Relaxed structures from a DFT study of a vacancy of Hf in free-standing monolayer 1T-HfS2

They can include metastable forms and reference structures, such as a clean host or a free molecule. Learned potentials proposed many of the starting structures, and made any amorphous part.

A slab (Hf35S72), relaxed in rev-vdW-DF2:
107
Lattice="21.7761 0 0 -10.888 18.8586 0 0 0 19" pbc="T T F"
S 19.825 1.13 7.422
S 16.241 1.052 7.769
S 0.206 4.286 7.833
S 18.101 4.273 7.77
S 7.283 16.542 7.833
S -1.814 7.388 7.933
S 3.586 16.741 7.933
S 12.673 1.04 8.002
S 14.507 4.2 7.954
S 1.888 7.37 7.986
S 16.327 7.369 8.002
S -3.666 10.535 8.047
S -0.017 10.51 7.993
S 3.651 10.468 8.01
S 5.453 13.544 7.987
S 1.781 13.623 7.993
S -0.065 16.771 8.047
S 9.012 1.045 8.12
S 3.756 4.208 8.059
S 7.258 4.177 8.145
S 10.879 4.19 8.068
S 5.496 7.333 8.058
S 9.089 7.328 8.106
S 12.702 7.348 8.068
S 7.288 10.438 8.058
S 10.903 10.49 8.146
S 14.492 10.536 8.12
S 9.125 13.507 8.06
S -1.877 13.659 8.075
S -5.519 13.72 8.188
S -3.75 16.783 8.188
S 5.258 0.994 8.345
S 12.659 13.813 8.346
S -7.471 16.889 8.489
S 1.439 1.029 8.714
S 10.719 17.103 8.714
Hf 18.256 0.005 8.88
Hf -1.761 3.05 8.88
Hf 16.399 3.108 9.274
Hf -0.017 6.308 9.341
Hf 5.42 15.724 9.341
Hf 12.743 3.12 9.446
Hf -3.585 6.253 9.386
Hf 14.561 6.268 9.445
Hf -1.83 9.448 9.441
Hf 1.791 9.456 9.425
Hf 3.597 12.584 9.426
Hf 1.794 15.725 9.441
Hf 3.683 18.842 9.386
Hf 10.89 0.003 9.499
Hf 1.948 3.373 9.498
Hf 10.927 6.267 9.532
Hf 3.681 6.374 9.498
Hf -5.442 9.432 9.499
Hf 5.446 9.432 9.499
Hf 7.211 12.489 9.499
Hf -0.035 12.596 9.465
Hf 8.944 15.491 9.499
Hf 7.208 0.021 9.613
Hf 9.098 3.139 9.557
Hf 7.294 6.279 9.572
Hf 9.101 9.407 9.572
Hf 12.722 9.416 9.557
Hf -3.669 12.595 9.553
Hf 14.477 12.61 9.613
Hf -1.851 15.743 9.552
Hf 5.472 3.139 9.656
Hf 10.909 12.555 9.657
Hf -5.507 15.755 9.724
Hf 3.523 -0.001 10.12
Hf -9.123 15.813 10.119
S 0.174 1.76 10.284
S 9.454 17.833 10.284
S 18.363 1.974 10.511
S -1.767 5.052 10.653
S 5.633 17.869 10.653
S 14.642 2.08 10.81
S 16.41 5.144 10.81
S 12.768 5.204 10.923
S 1.767 5.357 10.938
S -3.6 8.328 10.878
S -0.011 8.374 10.852
S 3.604 8.425 10.939
S -1.81 11.516 10.93
S 1.802 11.535 10.891
S 5.396 11.53 10.939
S 0.013 14.673 10.93
S 3.634 14.686 10.853
S 7.136 14.655 10.938
S 1.879 17.818 10.878
S 10.957 2.092 10.951
S 9.111 5.24 11.005
S 5.439 5.32 11.01
S 14.558 8.329 10.951
S 7.24 8.395 10.988
S 10.909 8.353 11.005
S -5.435 11.495 10.997
S 9.004 11.494 11.011
S -3.615 14.663 11.044
S -1.781 17.823 10.997
S 7.305 2.123 11.064
S 12.706 11.476 11.065
S 3.609 2.322 11.165
S -7.209 14.59 11.23
S 10.685 14.578 11.165
S -5.349 17.812 11.23
S -8.933 17.733 11.578

A slab (Hf35S72, charge -1, net moment 1 μB), relaxed in rev-vdW-DF2:
107
Lattice="21.7761 0 0 -10.888 18.8586 0 0 0 19" pbc="T T F"
S 19.786 1.095 7.565
S 16.24 1.047 7.842
S 18.091 4.267 7.803
S 0.152 4.251 7.877
S 7.279 16.627 7.893
S 12.657 1.04 8.001
S 10.865 4.191 8.043
S 14.485 4.211 7.95
S 5.467 7.326 8.05
S -1.817 7.373 7.963
S 1.864 7.355 8.006
S 12.691 7.354 8.044
S 16.328 7.362 8.004
S -0.009 10.496 8.023
S 3.642 10.477 8.03
S 1.797 13.614 8.029
S 5.448 13.58 8.013
S 3.605 16.733 7.974
S 9.018 1.037 8.099
S 3.707 4.173 8.05
S 7.243 4.172 8.111
S 9.072 7.332 8.072
S -3.647 10.517 8.058
S 7.269 10.459 8.052
S 10.898 10.494 8.099
S 14.509 10.515 8.099
S -1.85 13.64 8.09
S 9.103 13.57 8.069
S -0.044 16.757 8.059
S -5.479 13.685 8.17
S 12.703 13.717 8.232
S -3.702 16.76 8.17
S 5.291 0.985 8.284
S 10.979 16.709 8.253
S -7.332 16.873 8.377
S 1.355 0.951 8.692
Hf 19.962 3.038 8.974
Hf 7.364 18.855 9.103
Hf 16.364 3.109 9.298
Hf 12.72 3.127 9.437
Hf -3.606 6.255 9.413
Hf -0.028 6.284 9.379
Hf 14.541 6.275 9.436
Hf 5.467 15.726 9.419
Hf 3.678 18.844 9.396
Hf 9.084 3.138 9.527
Hf 1.911 3.307 9.492
Hf 7.276 6.281 9.536
Hf 10.908 6.285 9.501
Hf 3.672 6.359 9.493
Hf -1.823 9.435 9.469
Hf 1.803 9.441 9.457
Hf 9.082 9.436 9.521
Hf 12.708 9.435 9.53
Hf 16.325 9.431 9.5
Hf 5.468 9.47 9.497
Hf -0.01 12.589 9.496
Hf 3.632 12.583 9.475
Hf 7.281 12.61 9.498
Hf 1.818 15.723 9.468
Hf 9.105 15.77 9.5
Hf 0.006 18.853 9.498
Hf 7.221 0.004 9.582
Hf 5.457 3.116 9.612
Hf -3.651 12.578 9.561
Hf 10.886 12.597 9.578
Hf 14.482 12.606 9.6
Hf -1.835 15.73 9.562
Hf -5.487 15.725 9.698
Hf 12.649 15.804 9.898
Hf -7.349 18.804 10.021
S 0.151 1.647 10.299
S 18.281 2.088 10.62
S -1.789 5.075 10.71
S 8.983 17.862 10.747
S 14.592 2.097 10.827
S 16.368 5.173 10.827
S 5.527 17.859 10.765
S 10.931 2.099 10.939
S 12.738 5.217 10.907
S 1.762 5.294 10.937
S -3.61 8.328 10.897
S 14.535 8.339 10.939
S -0.006 8.357 10.882
S 3.612 8.394 10.941
S 1.814 11.521 10.924
S 5.424 11.523 10.943
S 3.64 14.683 10.898
S 7.201 14.667 10.929
S 1.852 17.822 10.898
S 7.292 2.113 11.031
S 9.094 5.24 10.972
S 5.436 5.291 10.984
S 7.252 8.391 10.964
S 10.892 8.363 10.968
S -5.427 11.481 10.996
S -1.801 11.504 10.953
S 9.037 11.507 10.984
S 12.69 11.488 11.023
S -3.595 14.65 11.047
S 0.024 14.666 10.954
S -1.788 17.822 10.993
S 3.605 2.258 11.111
S 10.761 14.617 11.106
S -7.211 14.586 11.155
S -5.349 17.801 11.193
S -8.939 17.681 11.435

A slab (Hf35S72, charge -2), relaxed in rev-vdW-DF2:
107
Lattice="21.7761 0 0 -10.888 18.8586 0 0 0 19" pbc="T T F"
S 19.754 1.069 7.674
S 16.272 1.038 7.899
S 0.13 4.265 7.901
S 18.098 4.262 7.855
S 12.654 1.042 7.986
S 3.701 4.187 8.036
S 10.871 4.193 8.022
S 14.5 4.208 7.964
S 5.459 7.331 8.044
S 12.702 7.347 8.038
S -1.82 7.368 8.002
S 1.853 7.359 8.025
S 16.342 7.354 8.03
S -0.014 10.491 8.046
S 3.635 10.481 8.041
S 7.261 10.459 8.044
S 1.795 13.609 8.042
S 5.438 13.594 8.03
S -0.04 16.746 8.047
S 3.609 16.721 7.988
S 7.256 16.675 7.953
S 9.02 1.036 8.064
S 7.245 4.182 8.08
S 9.072 7.332 8.052
S -3.641 10.504 8.078
S 10.901 10.476 8.07
S 14.526 10.495 8.1
S -1.846 13.626 8.092
S 9.081 13.575 8.052
S 10.96 16.617 8.108
S -3.692 16.75 8.136
S 5.299 0.999 8.23
S 12.735 13.633 8.16
S -5.468 13.663 8.156
S -7.29 16.89 8.287
S 1.355 0.986 8.677
Hf 19.972 3.01 9.029
Hf 16.368 3.09 9.332
Hf 7.389 18.821 9.323
Hf 12.72 3.124 9.428
Hf -0.031 6.276 9.42
Hf 14.546 6.269 9.448
Hf 3.681 18.845 9.384
Hf 7.208 0 9.536
Hf 9.08 3.135 9.491
Hf 1.914 3.312 9.495
Hf -3.603 6.242 9.461
Hf 7.276 6.282 9.517
Hf 10.91 6.288 9.481
Hf 3.674 6.364 9.496
Hf -1.824 9.43 9.504
Hf 1.802 9.442 9.475
Hf 9.084 9.443 9.501
Hf 12.711 9.44 9.517
Hf 16.323 9.428 9.521
Hf 5.473 9.48 9.496
Hf -0.009 12.591 9.513
Hf 3.637 12.588 9.492
Hf 7.293 12.631 9.496
Hf 10.882 12.612 9.523
Hf -1.843 15.732 9.548
Hf 1.821 15.728 9.478
Hf 5.483 15.729 9.47
Hf 9.14 15.83 9.497
Hf 0.005 18.85 9.474
Hf 5.452 3.111 9.575
Hf -3.653 12.577 9.567
Hf 14.48 12.61 9.611
Hf -5.507 15.72 9.666
Hf 12.607 15.808 9.676
Hf -7.378 18.799 9.971
S 0.177 1.668 10.322
S 18.272 2.131 10.713
S 14.567 2.095 10.84
S -1.782 5.09 10.768
S 5.438 17.843 10.835
S 10.918 2.099 10.917
S 9.092 5.234 10.948
S 12.723 5.214 10.903
S 16.352 5.179 10.861
S -3.612 8.331 10.932
S 14.523 8.339 10.949
S 0 8.366 10.914
S 3.62 8.393 10.948
S 1.814 11.522 10.941
S 5.428 11.517 10.949
S 3.622 14.677 10.923
S 7.215 14.65 10.941
S 1.826 17.827 10.894
S 8.911 17.797 10.89
S 7.292 2.108 10.993
S 1.777 5.297 10.956
S 5.447 5.284 10.967
S 7.26 8.388 10.952
S 10.888 8.359 10.951
S -5.424 11.48 11.009
S -1.803 11.511 10.972
S 9.055 11.506 10.963
S 12.676 11.486 11.006
S 10.812 14.62 11.043
S -3.605 14.66 11.033
S 0.012 14.673 10.957
S -1.801 17.828 10.966
S 3.629 2.246 11.093
S -7.236 14.609 11.098
S -5.356 17.804 11.145
S -8.95 17.64 11.326
